Relaxed structures: C2/m Sb2AsS2(20-1) on Fdd2 Sr3P4(110)

3 cells of Sb2AsS2(20-1) on 2 of Sr3P4(110), with [010] along [001]; the film is strained by −1.3% and −1.8% in the plane and +0.9% along its normal. The learned potential PET-MAD placed the film on the substrate, for up to three pairs of terminations. DFT then relaxed up to 6 Å on each side of the interface, with the rest of the substrate held and the rest of the film rigid, and the same atoms of each slab alone.

The interface (30 As, 64 P, 60 S, 60 Sb and 48 Sr atoms), relaxed in r2SCAN+rVV10:
262
Lattice="-11.6741 0 0 -5.837 -11.2349 0 0 0 61.44" pbc="T T F"
P -10.456 -8.524 6.592
P -4.619 -8.524 6.592
Sr -11.626 -11.142 7.369
Sr -5.789 -11.142 7.369
Sr -10.251 -5.71 7.404
Sr -4.414 -5.71 7.404
P -10.193 -2.662 8.143
P -4.356 -2.662 8.143
P -8.842 -0.882 8.177
P -3.005 -0.882 8.177
P -11.836 -8.196 8.263
P -6 -8.196 8.263
Sr -14.664 -8.947 9.092
Sr -8.827 -8.947 9.092
Sr -13.15 -3.147 9.35
Sr -7.313 -3.147 9.35
P -14.582 -5.724 9.955
P -8.745 -5.724 9.955
P -10.227 -4.033 9.996
P -4.39 -4.033 9.996
P -11.699 -9.607 10.101
P -5.862 -9.607 10.101
Sr -11.662 -6.65 10.99
Sr -5.825 -6.65 10.99
Sr -10.193 -1.024 11.003
Sr -4.356 -1.024 11.003
P -16.08 -9.301 11.777
P -10.243 -9.301 11.777
P -7.352 -1.768 12.057
P -1.515 -1.768 12.057
Sr -13.125 -10.024 12.771
Sr -7.288 -10.024 12.771
Sr -8.748 -4.448 12.821
Sr -2.911 -4.448 12.821
P -8.765 -1.455 13.749
P -2.928 -1.455 13.749
P -13.143 -7.042 13.774
P -7.306 -7.042 13.774
P -11.729 -5.321 13.754
P -5.892 -5.321 13.754
Sr -10.237 -7.788 14.651
Sr -4.4 -7.788 14.651
Sr -11.696 -2.171 14.651
Sr -5.859 -2.171 14.651
P -11.73 -10.255 15.547
P -5.892 -10.255 15.547
P -13.143 -8.535 15.527
P -7.306 -8.535 15.527
P -8.765 -2.887 15.552
P -2.928 -2.887 15.552
Sr -14.585 -11.129 16.481
Sr -8.748 -11.129 16.481
Sr -13.125 -5.553 16.531
Sr -7.288 -5.553 16.531
P -7.352 -2.574 17.244
P -1.515 -2.574 17.244
P -10.27 -6.3 17.569
P -4.433 -6.3 17.569
Sr -11.666 -8.98 18.332
Sr -5.829 -8.98 18.332
Sr -10.207 -3.321 18.282
Sr -4.37 -3.321 18.282
P -14.648 -9.853 19.266
P -8.811 -9.853 19.266
P -11.684 -5.987 19.261
P -5.847 -5.987 19.261
P -10.224 -0.339 19.286
P -4.387 -0.339 19.286
Sr -14.614 -6.703 20.162
Sr -8.777 -6.703 20.162
Sr -7.318 -1.085 20.162
Sr -1.481 -1.085 20.162
P -10.224 -1.832 21.039
P -4.387 -1.832 21.039
P -11.684 -7.419 21.064
P -5.847 -7.419 21.064
P -8.811 -3.552 21.059
P -2.974 -3.552 21.059
Sr -16.044 -10.085 22.043
Sr -10.207 -10.085 22.043
Sr -11.666 -4.426 21.992
Sr -5.829 -4.426 21.992
P -10.258 -7.098 22.741
P -4.416 -7.096 22.739
P -13.235 -10.826 22.987
P -7.319 -10.838 23.001
Sr -13.109 -7.861 23.803
Sr -7.26 -7.866 23.808
Sr -2.845 -2.306 23.833
Sr -8.722 -2.304 23.878
P -14.631 -10.515 24.737
P -8.764 -10.485 24.681
P -13.123 -4.875 24.891
P -7.287 -4.891 24.895
P -5.799 -3.216 24.933
P -11.643 -3.199 24.98
Sr -11.658 -11.202 25.451
Sr -10.186 -5.753 25.538
Sr -4.362 -5.771 25.529
Sr -5.874 -11.218 25.636
P -3.121 -0.738 26.369
P -11.703 -8.089 26.545
P -8.869 -0.698 26.531
P -5.887 -8.116 26.561
P -13.071 -6.343 26.639
P -7.224 -6.327 26.687
Sr -8.725 -8.985 27.544
Sr -14.492 -8.944 27.544
Sr -13.049 -3.428 27.811
Sr -7.085 -3.264 27.758
P -7.173 -0.318 27.873
P -1.686 -0.481 27.974
Sb -13.298 -6.895 30.144
Sb -5.501 -6.906 30.11
Sb -9.41 -6.837 30.153
As -3.558 -5.018 30.215
Sb -3.319 -0.349 30.238
As -7.449 -5.069 30.328
As -11.374 -5.045 30.266
Sb -11.222 -0.319 30.343
S -15.225 -9.604 30.403
S -7.438 -9.604 30.404
S -11.393 -9.544 30.355
S -9.405 -2.252 30.441
S -5.529 -2.272 30.385
Sb -7.367 -0.305 30.411
S -1.57 -2.195 30.655
S -13.313 -7.431 32.542
S -9.376 -7.427 32.518
S -5.51 -7.424 32.51
As -3.604 -4.692 32.646
As -11.354 -4.695 32.698
As -7.459 -4.682 32.729
Sb -11.294 -9.441 32.83
Sb -5.526 -2.837 32.825
S -11.326 -0.06 32.77
Sb -15.126 -9.293 32.909
Sb -7.457 -9.264 32.867
Sb -9.402 -2.856 32.892
S -3.528 -0.022 32.862
S -13.284 -11.184 33.135
Sb -1.65 -2.917 33.07
Sb -11.346 -6.614 35.595
Sb -7.455 -6.614 35.595
Sb -3.563 -6.614 35.595
Sb -9.399 -0.182 35.847
Sb -5.508 -0.182 35.847
Sb -1.616 -0.182 35.847
S -13.29 -9.418 35.861
S -9.398 -9.418 35.861
S -5.507 -9.418 35.861
As -13.291 -4.788 35.855
As -9.4 -4.788 35.855
As -5.509 -4.788 35.855
S -11.344 -2.02 36.127
S -7.452 -2.02 36.127
S -3.561 -2.02 36.127
S -15.237 -7.271 38.015
S -11.345 -7.271 38.015
S -7.454 -7.271 38.015
S -15.236 -11.11 38.279
S -11.345 -11.11 38.279
S -7.453 -11.11 38.279
Sb -13.291 -9.111 38.294
Sb -9.4 -9.111 38.294
Sb -5.508 -9.111 38.294
As -13.29 -4.506 38.286
As -9.398 -4.506 38.286
As -5.507 -4.506 38.286
Sb -11.344 -2.679 38.546
Sb -7.453 -2.679 38.546
Sb -3.562 -2.679 38.546
Sb -13.291 -6.504 41.076
Sb -9.4 -6.504 41.076
Sb -5.509 -6.504 41.076
S -15.235 -9.308 41.341
S -11.344 -9.308 41.341
S -7.452 -9.308 41.341
As -11.346 -4.678 41.336
As -7.454 -4.678 41.336
As -3.563 -4.678 41.336
Sb -11.345 -0.071 41.328
Sb -7.453 -0.071 41.328
Sb -3.562 -0.071 41.328
S -9.398 -1.909 41.607
S -5.507 -1.909 41.607
S -1.615 -1.909 41.607
S -13.291 -7.16 43.495
S -9.4 -7.16 43.495
S -5.508 -7.16 43.495
S -17.182 -11 43.76
S -13.29 -11 43.76
S -9.399 -11 43.76
Sb -15.237 -9.001 43.774
Sb -11.345 -9.001 43.774
Sb -7.454 -9.001 43.774
As -11.344 -4.395 43.767
As -7.453 -4.395 43.767
As -3.561 -4.395 43.767
Sb -9.399 -2.568 44.027
Sb -5.507 -2.568 44.027
Sb -1.616 -2.568 44.027
Sb -11.346 -6.393 46.557
Sb -7.455 -6.393 46.557
Sb -3.563 -6.393 46.557
Sb -15.236 -11.195 46.808
Sb -11.345 -11.195 46.808
Sb -7.453 -11.195 46.808
S -13.29 -9.197 46.822
S -9.398 -9.197 46.822
S -5.507 -9.197 46.822
As -13.291 -4.567 46.817
As -9.4 -4.567 46.817
As -5.509 -4.567 46.817
S -11.344 -1.799 47.088
S -7.453 -1.799 47.088
S -3.561 -1.799 47.088
S -15.237 -7.05 48.976
S -11.345 -7.05 48.976
S -7.454 -7.05 48.976
S -15.236 -10.889 49.241
S -11.345 -10.889 49.241
S -7.453 -10.889 49.241
As -13.29 -4.285 49.247
As -9.398 -4.285 49.247
As -5.507 -4.285 49.247
Sb -13.291 -8.89 49.255
Sb -9.4 -8.89 49.255
Sb -5.508 -8.89 49.255
Sb -11.344 -2.458 49.508
Sb -7.453 -2.458 49.508
Sb -3.562 -2.458 49.508
Sb -13.295 -6.287 52.052
Sb -9.404 -6.287 52.052
Sb -5.513 -6.287 52.052
Sb -17.183 -11.048 52.273
Sb -13.292 -11.048 52.273
Sb -9.401 -11.048 52.273
S -15.233 -9.057 52.288
S -11.341 -9.057 52.288
S -7.45 -9.057 52.288
As -11.349 -4.463 52.287
As -7.458 -4.463 52.287
As -3.567 -4.463 52.287
S -9.399 -1.661 52.532
S -5.508 -1.661 52.532
S -1.616 -1.661 52.532
S -13.292 -6.939 54.457
S -9.401 -6.939 54.457
S -5.509 -6.939 54.457
S -17.184 -10.77 54.694
S -13.293 -10.77 54.694
S -9.402 -10.77 54.694
Sb -15.238 -8.783 54.722
Sb -11.347 -8.783 54.722
Sb -7.455 -8.783 54.722
As -11.351 -4.147 54.694
As -7.459 -4.147 54.694
As -3.568 -4.147 54.694
Sb -9.406 -2.33 54.905
Sb -5.514 -2.33 54.905
Sb -1.623 -2.33 54.905

The strained slab of C2/m Sb2AsS2(20-1) alone (30 As, 60 S and 60 Sb atoms), relaxed in r2SCAN+rVV10:
150
Lattice="-11.6741 0 0 -5.837 -11.2349 0 0 0 38.4" pbc="T T F"
Sb -13.284 -6.704 6.829
Sb -9.392 -6.704 6.828
Sb -5.501 -6.704 6.829
S -15.231 -9.531 7.049
S -11.339 -9.531 7.05
S -7.448 -9.531 7.05
As -11.339 -4.876 7.036
As -7.448 -4.877 7.037
As -3.557 -4.877 7.037
Sb -11.339 -0.286 7.021
Sb -7.448 -0.286 7.021
Sb -3.557 -0.286 7.021
S -9.391 -2.12 7.316
S -5.5 -2.12 7.316
S -1.609 -2.121 7.316
S -13.286 -7.388 9.195
S -9.395 -7.388 9.195
S -5.503 -7.388 9.196
S -17.175 -11.224 9.439
S -13.283 -11.224 9.439
S -9.392 -11.224 9.439
Sb -15.23 -9.24 9.466
Sb -11.338 -9.24 9.467
Sb -7.447 -9.24 9.467
As -11.337 -4.61 9.454
As -7.445 -4.61 9.454
As -3.554 -4.61 9.455
Sb -9.393 -2.794 9.721
Sb -5.501 -2.794 9.722
Sb -1.61 -2.794 9.722
Sb -11.336 -6.593 12.244
Sb -7.445 -6.593 12.244
Sb -3.554 -6.593 12.244
S -13.28 -9.397 12.509
S -9.389 -9.397 12.509
S -5.497 -9.397 12.509
As -13.282 -4.767 12.504
As -9.391 -4.767 12.504
As -5.499 -4.767 12.504
Sb -9.39 -0.16 12.496
Sb -5.498 -0.16 12.496
Sb -1.607 -0.16 12.496
S -11.335 -1.999 12.776
S -7.443 -1.999 12.776
S -3.552 -1.999 12.776
S -15.227 -7.25 14.664
S -11.336 -7.25 14.664
S -7.445 -7.25 14.664
S -15.227 -11.089 14.928
S -11.335 -11.089 14.928
S -7.444 -11.089 14.928
Sb -13.282 -9.09 14.943
Sb -9.39 -9.09 14.943
Sb -5.499 -9.09 14.943
As -13.28 -4.484 14.935
As -9.389 -4.484 14.935
As -5.497 -4.484 14.935
Sb -11.335 -2.657 15.195
Sb -7.444 -2.657 15.195
Sb -3.552 -2.657 15.195
Sb -13.282 -6.482 17.725
Sb -9.391 -6.482 17.725
Sb -5.499 -6.482 17.725
S -15.226 -9.286 17.99
S -11.335 -9.286 17.99
S -7.443 -9.286 17.99
As -11.336 -4.657 17.985
As -7.445 -4.657 17.985
As -3.554 -4.657 17.985
Sb -11.335 -0.05 17.976
Sb -7.444 -0.05 17.976
Sb -3.553 -0.05 17.976
S -9.389 -1.888 18.256
S -5.497 -1.888 18.256
S -1.606 -1.888 18.256
S -13.282 -7.139 20.144
S -9.39 -7.139 20.144
S -5.499 -7.139 20.144
S -17.172 -10.978 20.409
S -13.281 -10.978 20.409
S -9.39 -10.978 20.409
Sb -15.227 -8.979 20.423
Sb -11.336 -8.979 20.423
Sb -7.445 -8.979 20.423
As -11.335 -4.374 20.416
As -7.443 -4.374 20.416
As -3.552 -4.374 20.416
Sb -9.389 -2.547 20.676
Sb -5.498 -2.547 20.676
Sb -1.606 -2.547 20.676
Sb -11.336 -6.372 23.206
Sb -7.445 -6.372 23.206
Sb -3.554 -6.372 23.206
Sb -15.227 -11.174 23.457
Sb -11.335 -11.174 23.457
Sb -7.444 -11.174 23.457
S -13.28 -9.176 23.471
S -9.389 -9.176 23.471
S -5.497 -9.176 23.471
As -13.282 -4.546 23.465
As -9.391 -4.546 23.465
As -5.499 -4.546 23.465
S -11.335 -1.777 23.737
S -7.443 -1.777 23.737
S -3.552 -1.777 23.737
S -15.227 -7.029 25.625
S -11.336 -7.029 25.625
S -7.445 -7.029 25.625
S -15.227 -10.868 25.889
S -11.335 -10.868 25.889
S -7.444 -10.868 25.889
Sb -13.282 -8.869 25.904
Sb -9.39 -8.869 25.904
Sb -5.499 -8.869 25.904
As -13.28 -4.263 25.896
As -9.389 -4.263 25.896
As -5.498 -4.263 25.896
Sb -11.335 -2.436 26.156
Sb -7.444 -2.436 26.156
Sb -3.552 -2.436 26.156
Sb -13.286 -6.266 28.701
Sb -9.395 -6.266 28.701
Sb -5.503 -6.266 28.701
Sb -17.174 -11.026 28.922
Sb -13.283 -11.026 28.922
Sb -9.391 -11.026 28.922
S -15.223 -9.036 28.937
S -11.332 -9.036 28.937
S -7.441 -9.036 28.937
As -11.34 -4.442 28.936
As -7.449 -4.442 28.936
As -3.557 -4.442 28.936
S -9.389 -1.64 29.181
S -5.498 -1.64 29.181
S -1.607 -1.64 29.181
S -13.283 -6.917 31.106
S -9.391 -6.917 31.106
S -5.5 -6.917 31.106
S -17.175 -10.748 31.343
S -13.283 -10.748 31.343
S -9.392 -10.748 31.343
As -11.341 -4.125 31.343
As -7.45 -4.125 31.343
As -3.558 -4.125 31.343
Sb -15.229 -8.761 31.37
Sb -11.337 -8.761 31.37
Sb -7.446 -8.761 31.37
Sb -9.396 -2.309 31.554
Sb -5.505 -2.309 31.554
Sb -1.613 -2.309 31.554
